Relaxed structures from a DFT study of Ru(CO)4 adsorbed on Ru(0001)

They can include metastable forms and reference structures, such as a clean host or a free molecule. Learned potentials proposed many of the starting structures, and made any amorphous part.

A slab (C4O4Ru65), relaxed in rev-vdW-DF2 with the first 32 atoms held:
73
Lattice="10.8425 0 0 -5.4212 9.3898 0 0 0 25" pbc="T T F"
Ru 0 1.565 6
Ru 2.711 1.565 6
Ru 5.421 1.565 6
Ru 8.132 1.565 6
Ru -1.355 3.912 6
Ru 1.355 3.912 6
Ru 4.066 3.912 6
Ru 6.777 3.912 6
Ru -2.711 6.26 6
Ru 0 6.26 6
Ru 2.711 6.26 6
Ru 5.421 6.26 6
Ru -4.066 8.607 6
Ru -1.355 8.607 6
Ru 1.355 8.607 6
Ru 4.066 8.607 6
Ru 1.355 0.783 8.138
Ru 4.066 0.783 8.138
Ru 6.777 0.783 8.138
Ru 9.487 0.783 8.138
Ru 0 3.13 8.138
Ru 2.711 3.13 8.138
Ru 5.421 3.13 8.138
Ru 8.132 3.13 8.138
Ru -1.355 5.477 8.138
Ru 1.355 5.477 8.138
Ru 4.066 5.477 8.138
Ru 6.777 5.477 8.138
Ru -2.711 7.825 8.138
Ru 0 7.825 8.138
Ru 2.711 7.825 8.138
Ru 5.421 7.825 8.138
Ru -2.702 6.262 10.242
Ru 0 1.569 10.266
Ru 2.723 1.569 10.276
Ru 5.423 1.572 10.274
Ru 8.142 1.551 10.256
Ru -1.337 3.906 10.262
Ru 1.361 3.91 10.27
Ru 4.073 3.907 10.261
Ru 6.784 3.915 10.254
Ru 0.005 6.245 10.285
Ru 2.715 6.26 10.277
Ru 5.433 6.254 10.264
Ru -4.056 8.6 10.27
Ru -1.345 8.612 10.27
Ru 1.368 8.598 10.267
Ru 4.076 8.594 10.265
Ru 6.785 0.74 12.346
Ru 1.347 0.798 12.326
Ru 4.028 0.777 12.325
Ru 9.507 0.753 12.314
Ru 2.694 3.107 12.329
Ru 1.368 5.496 12.327
Ru -2.701 7.832 12.321
Ru 0 7.794 12.319
Ru 2.712 7.835 12.313
Ru 5.439 7.863 12.318
Ru 0.041 3.119 12.432
Ru 8.15 3.115 12.358
Ru -1.364 5.531 12.393
Ru 4.051 5.492 12.352
Ru 6.77 5.51 12.397
Ru 5.444 3.117 12.466
C -1.31 3.9 13.735
C 6.383 2.186 14.092
C 5.63 5.151 14.097
O 6.413 1.03 14.524
O 4.558 5.623 14.502
Ru 7.054 3.922 14.648
O -1.588 4.073 14.942
C 6.524 3.75 16.476
O 6.14 3.592 17.552

A slab (C4O4Ru65), relaxed in rev-vdW-DF2 with the first 32 atoms held:
73
Lattice="10.8425 0 0 -5.4212 9.3898 0 0 0 25" pbc="T T F"
Ru 0 1.565 6
Ru 2.711 1.565 6
Ru 5.421 1.565 6
Ru 8.132 1.565 6
Ru -1.355 3.912 6
Ru 1.355 3.912 6
Ru 4.066 3.912 6
Ru 6.777 3.912 6
Ru -2.711 6.26 6
Ru 0 6.26 6
Ru 2.711 6.26 6
Ru 5.421 6.26 6
Ru -4.066 8.607 6
Ru -1.355 8.607 6
Ru 1.355 8.607 6
Ru 4.066 8.607 6
Ru 1.355 0.783 8.138
Ru 4.066 0.783 8.138
Ru 6.777 0.783 8.138
Ru 9.487 0.783 8.138
Ru 0 3.13 8.138
Ru 2.711 3.13 8.138
Ru 5.421 3.13 8.138
Ru 8.132 3.13 8.138
Ru -1.355 5.477 8.138
Ru 1.355 5.477 8.138
Ru 4.066 5.477 8.138
Ru 6.777 5.477 8.138
Ru -2.711 7.825 8.138
Ru 0 7.825 8.138
Ru 2.711 7.825 8.138
Ru 5.421 7.825 8.138
Ru 1.361 3.924 10.239
Ru 0.014 1.57 10.265
Ru 2.71 1.571 10.267
Ru 5.42 1.563 10.262
Ru 8.147 1.564 10.261
Ru -1.348 3.905 10.269
Ru 4.071 3.906 10.271
Ru 6.784 3.903 10.287
Ru -2.708 6.257 10.278
Ru 0.002 6.256 10.254
Ru 2.723 6.256 10.254
Ru 5.433 6.256 10.278
Ru -4.059 8.604 10.278
Ru -1.345 8.607 10.275
Ru 1.363 8.601 10.26
Ru 4.07 8.607 10.275
Ru 1.357 0.737 12.331
Ru 4.081 0.748 12.327
Ru 9.479 0.744 12.328
Ru 6.779 0.777 12.324
Ru 5.454 3.125 12.328
Ru 8.106 3.126 12.329
Ru -1.371 5.486 12.329
Ru 1.359 5.526 12.324
Ru 4.092 5.491 12.332
Ru 6.78 5.472 12.335
Ru -2.707 7.825 12.327
Ru 0.011 7.827 12.319
Ru 2.707 7.826 12.319
Ru 5.425 7.824 12.327
Ru -0.046 3.089 12.512
Ru 2.759 3.093 12.509
C -0.324 2.676 14.342
C 3.054 2.686 14.338
Ru 1.349 4.435 14.55
O -0.613 2.233 15.39
O 3.352 2.251 15.386
C 0.03 5.464 15.395
C 2.659 5.465 15.412
O -0.761 6.128 15.913
O 3.441 6.131 15.941

A slab (C4O4Ru65), relaxed in rev-vdW-DF2 with the first 32 atoms held:
73
Lattice="10.8425 0 0 -5.4212 9.3898 0 0 0 25" pbc="T T F"
Ru 0 1.565 6
Ru 2.711 1.565 6
Ru 5.421 1.565 6
Ru 8.132 1.565 6
Ru -1.355 3.912 6
Ru 1.355 3.912 6
Ru 4.066 3.912 6
Ru 6.777 3.912 6
Ru -2.711 6.26 6
Ru 0 6.26 6
Ru 2.711 6.26 6
Ru 5.421 6.26 6
Ru -4.066 8.607 6
Ru -1.355 8.607 6
Ru 1.355 8.607 6
Ru 4.066 8.607 6
Ru 1.355 0.783 8.138
Ru 4.066 0.783 8.138
Ru 6.777 0.783 8.138
Ru 9.487 0.783 8.138
Ru 0 3.13 8.138
Ru 2.711 3.13 8.138
Ru 5.421 3.13 8.138
Ru 8.132 3.13 8.138
Ru -1.355 5.477 8.138
Ru 1.355 5.477 8.138
Ru 4.066 5.477 8.138
Ru 6.777 5.477 8.138
Ru -2.711 7.825 8.138
Ru 0 7.825 8.138
Ru 2.711 7.825 8.138
Ru 5.421 7.825 8.138
Ru 0.01 1.559 10.253
Ru 2.712 1.565 10.274
Ru 5.431 1.564 10.265
Ru 8.136 1.558 10.264
Ru -1.342 3.927 10.26
Ru 1.359 3.908 10.264
Ru 4.069 3.908 10.258
Ru 6.763 3.91 10.255
Ru 5.423 6.242 10.284
Ru -2.699 6.252 10.272
Ru 0.01 6.263 10.264
Ru 2.724 6.27 10.275
Ru -4.06 8.604 10.272
Ru -1.345 8.601 10.27
Ru 1.362 8.595 10.268
Ru 4.073 8.605 10.277
Ru 6.779 0.745 12.327
Ru 1.361 0.785 12.328
Ru 4.077 0.784 12.329
Ru 9.487 0.785 12.336
Ru 2.744 3.104 12.321
Ru 4.071 5.495 12.326
Ru -2.706 7.821 12.327
Ru -0.009 7.844 12.33
Ru 2.727 7.847 12.328
Ru 5.427 7.819 12.331
Ru -0.029 3.117 12.422
Ru 5.381 3.109 12.416
Ru 8.159 3.1 12.352
Ru -1.369 5.531 12.364
Ru 1.395 5.485 12.351
Ru 6.782 5.523 12.395
C 6.758 3.788 13.721
C 0.273 4.306 14.095
O 1.279 4.923 14.476
Ru -1.554 3.911 14.638
O 6.978 3.933 14.927
C -1.2 2.529 15.891
C -1.499 5.326 15.931
O -0.89 1.702 16.633
O -1.411 6.198 16.674

A slab (C4O4Ru65), relaxed in rev-vdW-DF2 with the first 32 atoms held:
73
Lattice="10.8425 0 0 -5.4212 9.3898 0 0 0 25" pbc="T T F"
Ru 0 1.565 6
Ru 2.711 1.565 6
Ru 5.421 1.565 6
Ru 8.132 1.565 6
Ru -1.355 3.912 6
Ru 1.355 3.912 6
Ru 4.066 3.912 6
Ru 6.777 3.912 6
Ru -2.711 6.26 6
Ru 0 6.26 6
Ru 2.711 6.26 6
Ru 5.421 6.26 6
Ru -4.066 8.607 6
Ru -1.355 8.607 6
Ru 1.355 8.607 6
Ru 4.066 8.607 6
Ru 1.355 0.783 8.138
Ru 4.066 0.783 8.138
Ru 6.777 0.783 8.138
Ru 9.487 0.783 8.138
Ru 0 3.13 8.138
Ru 2.711 3.13 8.138
Ru 5.421 3.13 8.138
Ru 8.132 3.13 8.138
Ru -1.355 5.477 8.138
Ru 1.355 5.477 8.138
Ru 4.066 5.477 8.138
Ru 6.777 5.477 8.138
Ru -2.711 7.825 8.138
Ru 0 7.825 8.138
Ru 2.711 7.825 8.138
Ru 5.421 7.825 8.138
Ru 0.004 1.545 10.276
Ru 2.718 1.569 10.282
Ru 5.423 1.563 10.27
Ru 8.141 1.565 10.27
Ru -1.352 3.904 10.262
Ru 1.362 3.907 10.266
Ru 4.067 3.912 10.273
Ru 6.783 3.906 10.274
Ru -2.696 6.248 10.277
Ru 0 6.243 10.252
Ru 2.715 6.251 10.262
Ru 5.424 6.255 10.274
Ru -4.058 8.605 10.276
Ru -1.358 8.612 10.255
Ru 1.373 8.61 10.252
Ru 4.073 8.602 10.278
Ru 1.352 0.762 12.322
Ru 6.821 0.812 12.316
Ru 9.475 0.755 12.33
Ru 2.745 3.146 12.325
Ru 5.43 3.143 12.329
Ru 8.113 3.13 12.325
Ru 4.065 5.472 12.334
Ru 6.769 5.465 12.332
Ru -2.735 7.793 12.334
Ru 2.718 7.823 12.335
Ru 5.429 7.824 12.33
Ru 0.036 7.885 12.331
Ru 4.045 0.795 12.37
Ru 0.005 3.085 12.356
Ru -1.402 5.471 12.36
Ru 1.353 5.487 12.421
C 0.364 4.631 14.104
C -0.66 8.463 14.192
O 0.296 3.476 14.517
O 4.271 0.123 14.563
Ru -0.027 6.569 14.576
C -1.324 6.175 15.915
C 1.332 6.901 15.856
O 2.165 7.085 16.632
O -2.124 5.931 16.706

A slab (C4O4Ru65), relaxed in rev-vdW-DF2 with the first 32 atoms held:
73
Lattice="10.8425 0 0 -5.4212 9.3898 0 0 0 25" pbc="T T F"
Ru 0 1.565 6
Ru 2.711 1.565 6
Ru 5.421 1.565 6
Ru 8.132 1.565 6
Ru -1.355 3.912 6
Ru 1.355 3.912 6
Ru 4.066 3.912 6
Ru 6.777 3.912 6
Ru -2.711 6.26 6
Ru 0 6.26 6
Ru 2.711 6.26 6
Ru 5.421 6.26 6
Ru -4.066 8.607 6
Ru -1.355 8.607 6
Ru 1.355 8.607 6
Ru 4.066 8.607 6
Ru 1.355 0.783 8.138
Ru 4.066 0.783 8.138
Ru 6.777 0.783 8.138
Ru 9.487 0.783 8.138
Ru 0 3.13 8.138
Ru 2.711 3.13 8.138
Ru 5.421 3.13 8.138
Ru 8.132 3.13 8.138
Ru -1.355 5.477 8.138
Ru 1.355 5.477 8.138
Ru 4.066 5.477 8.138
Ru 6.777 5.477 8.138
Ru -2.711 7.825 8.138
Ru 0 7.825 8.138
Ru 2.711 7.825 8.138
Ru 5.421 7.825 8.138
Ru 5.414 1.567 10.247
Ru 2.724 6.239 10.245
Ru 4.068 8.602 10.242
Ru 0.002 1.553 10.262
Ru 2.717 1.563 10.282
Ru 8.15 1.564 10.267
Ru -1.345 3.913 10.278
Ru 1.359 3.906 10.274
Ru 4.07 3.908 10.28
Ru 6.787 3.916 10.28
Ru 5.431 6.249 10.257
Ru -2.707 6.26 10.26
Ru 0.008 6.261 10.277
Ru -4.057 8.609 10.259
Ru -1.344 8.602 10.278
Ru 1.364 8.605 10.255
Ru 1.361 0.802 12.332
Ru 4.055 0.778 12.328
Ru 6.75 0.799 12.34
Ru 0.03 3.137 12.328
Ru 2.711 3.129 12.332
Ru 5.403 3.131 12.316
Ru -1.349 5.503 12.329
Ru 1.363 5.476 12.333
Ru 4.059 5.465 12.327
Ru 6.787 5.471 12.324
Ru -2.676 7.828 12.328
Ru 2.719 7.778 12.308
Ru 9.462 0.761 12.423
Ru 8.142 3.17 12.364
Ru 0.042 7.844 12.355
Ru 5.448 7.819 12.459
C 8.177 1.393 14.002
C 5.84 7.685 14.305
O 8.161 2.552 14.471
Ru 2.329 8.938 14.534
O 6.097 7.598 15.432
C 0.659 8.928 15.402
O -0.348 9.009 15.967
C 3.275 8.874 16.196
O 3.818 8.893 17.211
